Relaxed surfaces of Zr3Cu3O (Fd-3m)

Miller indices refer to the conventional cell with roughly a = 11.9 Å. A slab's termination, or an adsorbate's site, needn't be the most stable one. Unless it was free, the lattice is the bulk crystal's, which may come from another functional.

A (111) slab (24 Cu, 8 O and 24 Zr atoms), relaxed in RPBE with the first 28 atoms held:
56
Lattice="8.4893 0 0 -4.2447 7.352 0 0 0 27.3076" pbc="T T F"
Zr 2.122 1.639 6.512
Cu -0.747 2.02 6.45
Cu 4.991 2.02 6.45
Zr 0.358 4.695 6.512
Zr 3.887 4.695 6.512
Cu 2.122 6.989 6.45
Cu -2.122 6.127 7.017
O 2.122 3.676 7.509
Cu -2.122 3.692 7.732
Cu -4.231 7.344 7.732
Cu -0.014 7.344 7.732
Cu 6.367 1.225 8.56
Zr 0.507 2.743 8.905
Zr 3.738 2.743 8.905
Zr 2.122 5.542 8.905
Cu 2.122 0.38 9.144
Cu -0.732 5.324 9.144
Cu 4.977 5.324 9.144
Zr 4.721 0.275 10.672
Zr 8.013 0.275 10.672
Zr 6.367 3.126 10.672
O 0 2.451 11.149
O 4.245 2.451 11.149
Cu -2.122 6.127 11.149
O 2.122 6.127 11.149
Zr 2.122 1.776 11.626
Zr 0.477 4.626 11.626
Zr 3.768 4.626 11.626
Cu -2.122 4.528 13.177
Cu -3.507 6.926 13.177
Cu -0.738 6.926 13.177
Zr -0.482 2.173 13.364
Zr 4.726 2.173 13.364
Zr 2.122 6.683 13.364
Cu 2.122 3.676 13.789
Cu 2.122 1.226 14.611
O 6.367 1.225 14.628
Cu 0.001 4.901 14.611
Cu 4.244 4.901 14.611
Cu -2.122 6.127 15.472
Zr 4.692 0.258 15.824
Zr 8.042 0.258 15.824
Zr 6.367 3.159 15.824
Cu 0.766 2.893 16.09
Cu 3.479 2.893 16.09
Cu 2.122 5.242 16.09
Zr 2.122 0.62 17.588
Zr -0.524 5.204 17.588
Zr 4.769 5.204 17.588
Cu 2.122 3.676 18.236
O -2.122 3.752 18.181
O -4.179 7.314 18.181
O -0.066 7.314 18.181
Zr -0.576 2.118 18.339
Zr 4.821 2.118 18.339
Zr 2.122 6.792 18.339

A (111) slab with H added as an adsorbate (24 Cu, 1 H, 8 O and 24 Zr atoms), relaxed in RPBE with the first 28 atoms held:
57
Lattice="8.4893 0 0 -4.2447 7.352 0 0 0 27.3076" pbc="T T F"
Zr 2.122 1.639 6.512
Cu -0.747 2.02 6.45
Cu 4.991 2.02 6.45
Zr 0.358 4.695 6.512
Zr 3.887 4.695 6.512
Cu 2.122 6.989 6.45
Cu -2.122 6.127 7.017
O 2.122 3.676 7.509
Cu -2.122 3.692 7.732
Cu -4.231 7.344 7.732
Cu -0.014 7.344 7.732
Cu 6.367 1.225 8.56
Zr 0.507 2.743 8.905
Zr 3.738 2.743 8.905
Zr 2.122 5.542 8.905
Cu 2.122 0.38 9.144
Cu -0.732 5.324 9.144
Cu 4.977 5.324 9.144
Zr 4.721 0.275 10.672
Zr 8.013 0.275 10.672
Zr 6.367 3.126 10.672
O 0 2.451 11.149
O 4.245 2.451 11.149
Cu -2.122 6.127 11.149
O 2.122 6.127 11.149
Zr 2.122 1.776 11.626
Zr 0.477 4.626 11.626
Zr 3.768 4.626 11.626
Cu -2.122 4.531 13.175
Cu -3.505 6.925 13.175
Cu -0.74 6.925 13.175
Zr -0.484 2.171 13.362
Zr 4.729 2.171 13.362
Zr 2.122 6.686 13.362
Cu 2.122 3.676 13.792
Cu 2.122 1.226 14.607
O 6.367 1.225 14.631
Cu 0.001 4.901 14.607
Cu 4.244 4.901 14.607
Cu -2.122 6.127 15.476
Zr 4.692 0.258 15.826
Zr 8.042 0.258 15.826
Zr 6.367 3.159 15.826
Cu 0.763 2.891 16.08
Cu 3.482 2.891 16.08
Cu 2.122 5.246 16.08
Zr 2.122 0.64 17.587
Zr -0.507 5.194 17.587
Zr 4.752 5.194 17.587
Cu 2.122 3.676 18.201
O -2.122 3.766 18.177
O -4.167 7.307 18.177
O -0.078 7.307 18.177
Zr -0.596 2.106 18.368
Zr 4.841 2.106 18.368
Zr 2.122 6.815 18.368
H 6.367 1.225 19.609

A (111) slab with H added as an adsorbate (24 Cu, 1 H, 8 O and 24 Zr atoms), relaxed in RPBE with the first 28 atoms held:
57
Lattice="8.4893 0 0 -4.2447 7.352 0 0 0 27.3076" pbc="T T F"
Zr -0.576 2.118 6.471
Zr 4.821 2.118 6.471
Zr 2.122 6.792 6.471
Cu 2.122 3.676 6.571
O -2.122 3.752 6.63
O -4.179 7.314 6.63
O -0.065 7.314 6.63
Zr 2.122 0.621 7.222
Zr -0.523 5.204 7.222
Zr 4.768 5.204 7.222
Cu 0.766 2.893 8.719
Cu 3.478 2.893 8.719
Cu 2.122 5.242 8.719
Zr 4.693 0.259 8.989
Zr 8.041 0.259 8.989
Zr 6.367 3.158 8.989
Cu -2.122 6.127 9.335
Cu 2.122 1.225 10.193
O 6.367 1.225 10.193
Cu 0 4.901 10.193
Cu 4.245 4.901 10.193
Cu 2.122 3.676 11.026
Zr -0.477 2.175 11.449
Zr 4.721 2.175 11.449
Zr 2.122 6.677 11.449
Cu -2.122 4.524 11.626
Cu -3.51 6.928 11.626
Cu -0.734 6.928 11.626
Zr 2.122 1.793 13.187
Zr 0.491 4.618 13.187
Zr 3.753 4.618 13.187
O 0.005 2.454 13.666
O 4.239 2.454 13.666
Cu -2.122 6.127 13.656
O 2.122 6.12 13.666
Zr 4.721 0.275 14.139
Zr 8.013 0.275 14.139
Zr 6.367 3.125 14.139
Cu 2.122 0.385 15.673
Cu -0.728 5.322 15.673
Cu 4.973 5.322 15.673
Zr 0.489 2.733 15.921
Zr 3.755 2.733 15.921
Zr 2.122 5.561 15.921
Cu 6.367 1.225 16.251
Cu -2.122 3.704 17.101
Cu -4.221 7.338 17.101
Cu -0.024 7.338 17.101
O 2.122 3.676 17.187
Cu -2.122 6.127 17.816
Zr 2.122 1.743 18.356
Cu -0.762 2.011 18.366
Cu 5.006 2.011 18.366
Zr 0.448 4.642 18.356
Zr 3.796 4.642 18.356
Cu 2.122 7.006 18.366
H 2.122 3.676 19.528

A (111) slab with H added as an adsorbate (24 Cu, 1 H, 8 O and 24 Zr atoms), relaxed in RPBE with the first 28 atoms held:
57
Lattice="8.4893 0 0 -4.2447 7.352 0 0 0 27.3076" pbc="T T F"
Zr -0.576 2.118 6.471
Zr 4.821 2.118 6.471
Zr 2.122 6.792 6.471
Cu 2.122 3.676 6.571
O -2.122 3.752 6.63
O -4.179 7.314 6.63
O -0.065 7.314 6.63
Zr 2.122 0.621 7.222
Zr -0.523 5.204 7.222
Zr 4.768 5.204 7.222
Cu 0.766 2.893 8.719
Cu 3.478 2.893 8.719
Cu 2.122 5.242 8.719
Zr 4.693 0.259 8.989
Zr 8.041 0.259 8.989
Zr 6.367 3.158 8.989
Cu -2.122 6.127 9.335
Cu 2.122 1.225 10.193
O 6.367 1.225 10.193
Cu 0 4.901 10.193
Cu 4.245 4.901 10.193
Cu 2.122 3.676 11.026
Zr -0.477 2.175 11.449
Zr 4.721 2.175 11.449
Zr 2.122 6.677 11.449
Cu -2.122 4.524 11.626
Cu -3.51 6.928 11.626
Cu -0.734 6.928 11.626
Zr 2.122 1.811 13.204
Zr 0.475 4.625 13.175
Zr 3.77 4.625 13.175
Cu -2.122 6.132 13.647
O 0 2.458 13.671
O 4.244 2.458 13.671
O 2.122 6.123 13.651
Zr 4.733 0.288 14.138
Zr 8.001 0.288 14.138
Zr 6.367 3.14 14.176
Cu 2.122 0.375 15.66
Cu -0.735 5.326 15.674
Cu 4.979 5.326 15.674
Zr 0.508 2.751 15.922
Zr 3.737 2.751 15.922
Zr 2.122 5.502 15.86
Cu 6.367 1.207 16.284
Cu -2.122 3.683 17.1
Cu -4.232 7.34 17.082
Cu -0.013 7.34 17.082
O 2.122 3.684 17.321
Cu -2.122 6.112 17.789
Zr 2.122 1.595 18.27
Zr 0.398 4.734 18.33
Zr 3.846 4.734 18.33
Cu -0.732 2.031 18.376
Cu 4.976 2.031 18.376
Cu 2.122 7.019 18.397
H 2.122 5.402 19.393

A (111) slab with H added as an adsorbate (24 Cu, 1 H, 8 O and 24 Zr atoms), relaxed in RPBE with the first 28 atoms held:
57
Lattice="8.4893 0 0 -4.2447 7.352 0 0 0 27.3076" pbc="T T F"
Zr -0.576 2.118 6.471
Zr 4.821 2.118 6.471
Zr 2.122 6.792 6.471
Cu 2.122 3.676 6.571
O -2.122 3.752 6.63
O -4.179 7.314 6.63
O -0.065 7.314 6.63
Zr 2.122 0.621 7.222
Zr -0.523 5.204 7.222
Zr 4.768 5.204 7.222
Cu 0.766 2.893 8.719
Cu 3.478 2.893 8.719
Cu 2.122 5.242 8.719
Zr 4.693 0.259 8.989
Zr 8.041 0.259 8.989
Zr 6.367 3.158 8.989
Cu -2.122 6.127 9.335
Cu 2.122 1.225 10.193
O 6.367 1.225 10.193
Cu 0 4.901 10.193
Cu 4.245 4.901 10.193
Cu 2.122 3.676 11.026
Zr -0.477 2.175 11.449
Zr 4.721 2.175 11.449
Zr 2.122 6.677 11.449
Cu -2.122 4.524 11.626
Cu -3.51 6.928 11.626
Cu -0.734 6.928 11.626
Zr 2.122 1.803 13.197
Zr 0.501 4.612 13.197
Zr 3.744 4.612 13.197
Cu -2.122 6.127 13.636
O 0 2.451 13.676
O 4.245 2.451 13.676
O 2.122 6.126 13.676
Zr 4.716 0.272 14.131
Zr 8.018 0.272 14.131
Zr 6.367 3.132 14.131
Cu 2.122 0.364 15.678
Cu -0.746 5.332 15.678
Cu 4.99 5.332 15.678
Zr 0.497 2.738 15.945
Zr 3.747 2.738 15.945
Zr 2.122 5.552 15.945
Cu 6.367 1.225 16.23
Cu 4.254 0.005 17.031
Cu 8.48 0.005 17.031
Cu 6.367 3.665 17.031
O 2.122 3.676 17.365
Cu -2.122 6.127 17.785
Zr 2.122 1.589 18.315
Zr 0.315 4.72 18.315
Zr 3.93 4.72 18.315
Cu -0.747 2.019 18.357
Cu 4.992 2.019 18.357
Cu 2.122 6.989 18.357
H -2.122 6.127 19.348

A (111) slab with CH3 added as an adsorbate (1 C, 24 Cu, 3 H, 8 O and 24 Zr atoms), relaxed in RPBE with the first 28 atoms held:
60
Lattice="8.4893 0 0 -4.2447 7.352 0 0 0 27.3076" pbc="T T F"
Zr 2.122 1.639 6.512
Cu -0.747 2.02 6.45
Cu 4.991 2.02 6.45
Zr 0.358 4.695 6.512
Zr 3.887 4.695 6.512
Cu 2.122 6.989 6.45
Cu -2.122 6.127 7.017
O 2.122 3.676 7.509
Cu -2.122 3.692 7.732
Cu -4.231 7.344 7.732
Cu -0.014 7.344 7.732
Cu 6.367 1.225 8.56
Zr 0.507 2.743 8.905
Zr 3.738 2.743 8.905
Zr 2.122 5.542 8.905
Cu 2.122 0.38 9.144
Cu -0.732 5.324 9.144
Cu 4.977 5.324 9.144
Zr 4.721 0.275 10.672
Zr 8.013 0.275 10.672
Zr 6.367 3.126 10.672
O 0 2.451 11.149
O 4.245 2.451 11.149
Cu -2.122 6.127 11.149
O 2.122 6.127 11.149
Zr 2.122 1.776 11.626
Zr 0.477 4.626 11.626
Zr 3.768 4.626 11.626
Cu -2.122 4.532 13.172
Cu -3.504 6.924 13.172
Cu -0.741 6.924 13.172
Zr -0.481 2.173 13.365
Zr 4.726 2.173 13.365
Zr 2.123 6.682 13.365
Cu 2.122 3.676 13.797
Cu 2.122 1.224 14.607
O 6.367 1.225 14.629
Cu -0.001 4.902 14.608
Cu 4.246 4.902 14.608
Cu -2.122 6.127 15.483
Zr 4.688 0.256 15.82
Zr 8.047 0.256 15.821
Zr 6.366 3.165 15.82
Cu 0.763 2.891 16.084
Cu 3.48 2.891 16.083
Cu 2.122 5.245 16.084
Zr 2.122 0.649 17.595
Zr -0.499 5.189 17.595
Zr 4.743 5.189 17.595
Cu 2.121 3.676 18.214
O -2.123 3.774 18.174
O -4.16 7.303 18.175
O -0.085 7.303 18.174
Zr -0.611 2.098 18.361
Zr 4.854 2.099 18.361
Zr 2.122 6.831 18.362
C 6.369 1.225 20.319
H 6.368 0.217 20.793
H 5.497 1.73 20.793
H 7.243 1.728 20.792

A (111) slab with CH3 added as an adsorbate (1 C, 24 Cu, 3 H, 8 O and 24 Zr atoms), relaxed in RPBE with the first 28 atoms held:
60
Lattice="8.4893 0 0 -4.2447 7.352 0 0 0 27.3076" pbc="T T F"
Zr 2.122 1.639 6.512
Cu -0.747 2.02 6.45
Cu 4.991 2.02 6.45
Zr 0.358 4.695 6.512
Zr 3.887 4.695 6.512
Cu 2.122 6.989 6.45
Cu -2.122 6.127 7.017
O 2.122 3.676 7.509
Cu -2.122 3.692 7.732
Cu -4.231 7.344 7.732
Cu -0.014 7.344 7.732
Cu 6.367 1.225 8.56
Zr 0.507 2.743 8.905
Zr 3.738 2.743 8.905
Zr 2.122 5.542 8.905
Cu 2.122 0.38 9.144
Cu -0.732 5.324 9.144
Cu 4.977 5.324 9.144
Zr 4.721 0.275 10.672
Zr 8.013 0.275 10.672
Zr 6.367 3.126 10.672
O 0 2.451 11.149
O 4.245 2.451 11.149
Cu -2.122 6.127 11.149
O 2.122 6.127 11.149
Zr 2.122 1.776 11.626
Zr 0.477 4.626 11.626
Zr 3.768 4.626 11.626
Cu -2.122 4.533 13.178
Cu -3.502 6.923 13.177
Cu -0.742 6.923 13.178
Zr -0.483 2.172 13.356
Zr 4.728 2.172 13.356
Zr 2.122 6.683 13.357
Cu 2.122 3.676 13.779
Cu 2.123 1.225 14.627
O 6.367 1.225 14.622
Cu 0 4.901 14.627
Cu 4.245 4.901 14.627
Cu -2.122 6.126 15.502
Zr 4.686 0.255 15.823
Zr 8.049 0.255 15.822
Zr 6.367 3.164 15.824
Cu 0.772 2.896 16.091
Cu 3.473 2.896 16.091
Cu 2.122 5.236 16.09
Zr 2.122 0.58 17.657
Zr -0.559 5.225 17.657
Zr 4.804 5.225 17.657
O 4.275 0.018 18.144
O 8.459 0.018 18.143
O 6.367 3.641 18.144
Cu 2.122 3.677 18.243
Zr -0.54 2.139 18.334
Zr 4.785 2.139 18.334
Zr 2.123 6.752 18.333
C -2.122 6.129 19.437
H -3.003 5.621 19.902
H -1.241 5.621 19.904
H -2.123 7.147 19.902

A (111) slab with CH3 added as an adsorbate (1 C, 24 Cu, 3 H, 8 O and 24 Zr atoms), relaxed in RPBE with the first 28 atoms held:
60
Lattice="8.4893 0 0 -4.2447 7.352 0 0 0 27.3076" pbc="T T F"
Zr -0.576 2.118 6.471
Zr 4.821 2.118 6.471
Zr 2.122 6.792 6.471
Cu 2.122 3.676 6.571
O -2.122 3.752 6.63
O -4.179 7.314 6.63
O -0.065 7.314 6.63
Zr 2.122 0.621 7.222
Zr -0.523 5.204 7.222
Zr 4.768 5.204 7.222
Cu 0.766 2.893 8.719
Cu 3.478 2.893 8.719
Cu 2.122 5.242 8.719
Zr 4.693 0.259 8.989
Zr 8.041 0.259 8.989
Zr 6.367 3.158 8.989
Cu -2.122 6.127 9.335
Cu 2.122 1.225 10.193
O 6.367 1.225 10.193
Cu 0 4.901 10.193
Cu 4.245 4.901 10.193
Cu 2.122 3.676 11.026
Zr -0.477 2.175 11.449
Zr 4.721 2.175 11.449
Zr 2.122 6.677 11.449
Cu -2.122 4.524 11.626
Cu -3.51 6.928 11.626
Cu -0.734 6.928 11.626
Zr 2.122 1.795 13.19
Zr 0.493 4.616 13.19
Zr 3.752 4.617 13.189
O 0.006 2.454 13.665
O 4.238 2.454 13.665
Cu -2.122 6.126 13.653
O 2.122 6.12 13.665
Zr 4.717 0.273 14.143
Zr 8.017 0.273 14.142
Zr 6.367 3.131 14.142
Cu 2.122 0.382 15.674
Cu -0.731 5.322 15.675
Cu 4.975 5.324 15.675
Zr 0.483 2.73 15.927
Zr 3.76 2.731 15.926
Zr 2.122 5.567 15.926
Cu 6.367 1.226 16.233
Cu -2.123 3.706 17.103
Cu -4.219 7.337 17.103
Cu -0.026 7.337 17.101
O 2.121 3.676 17.224
Cu -2.122 6.127 17.817
Zr 2.123 1.709 18.34
Zr 0.419 4.66 18.34
Zr 3.825 4.659 18.34
Cu -0.773 2.005 18.357
Cu 5.016 2.004 18.355
Cu 2.121 7.019 18.355
C 2.122 3.676 20.172
H 2.122 2.676 20.661
H 1.255 4.176 20.661
H 2.987 4.176 20.662

A (111) slab with CH3 added as an adsorbate (1 C, 24 Cu, 3 H, 8 O and 24 Zr atoms), relaxed in RPBE with the first 28 atoms held:
60
Lattice="8.4893 0 0 -4.2447 7.352 0 0 0 27.3076" pbc="T T F"
Zr -0.576 2.118 6.471
Zr 4.821 2.118 6.471
Zr 2.122 6.792 6.471
Cu 2.122 3.676 6.571
O -2.122 3.752 6.63
O -4.179 7.314 6.63
O -0.065 7.314 6.63
Zr 2.122 0.621 7.222
Zr -0.523 5.204 7.222
Zr 4.768 5.204 7.222
Cu 0.766 2.893 8.719
Cu 3.478 2.893 8.719
Cu 2.122 5.242 8.719
Zr 4.693 0.259 8.989
Zr 8.041 0.259 8.989
Zr 6.367 3.158 8.989
Cu -2.122 6.127 9.335
Cu 2.122 1.225 10.193
O 6.367 1.225 10.193
Cu 0 4.901 10.193
Cu 4.245 4.901 10.193
Cu 2.122 3.676 11.026
Zr -0.477 2.175 11.449
Zr 4.721 2.175 11.449
Zr 2.122 6.677 11.449
Cu -2.122 4.524 11.626
Cu -3.51 6.928 11.626
Cu -0.734 6.928 11.626
Zr 2.122 1.802 13.207
Zr 0.5 4.615 13.195
Zr 3.745 4.615 13.195
Cu -2.122 6.128 13.642
O 0.002 2.45 13.669
O 4.243 2.45 13.669
O 2.122 6.125 13.681
Zr 4.716 0.272 14.136
Zr 8.018 0.272 14.136
Zr 6.367 3.125 14.12
Cu 2.122 0.359 15.698
Cu -0.745 5.335 15.68
Cu 4.99 5.335 15.68
Zr 0.488 2.749 15.933
Zr 3.756 2.749 15.933
Zr 2.122 5.54 15.943
Cu 6.367 1.203 16.233
Cu 6.367 3.647 16.988
Cu -4.236 7.343 17.057
Cu -0.008 7.343 17.057
O 2.122 3.71 17.328
Cu -2.122 6.117 17.846
Zr 2.122 1.69 18.288
Cu -0.749 2.01 18.341
Cu 4.993 2.01 18.341
Zr 0.289 4.719 18.336
Zr 3.956 4.719 18.336
Cu 2.122 6.982 18.359
C -2.122 5.573 19.822
H -1.269 4.955 20.202
H 5.514 4.955 20.202
H -2.122 6.478 20.451
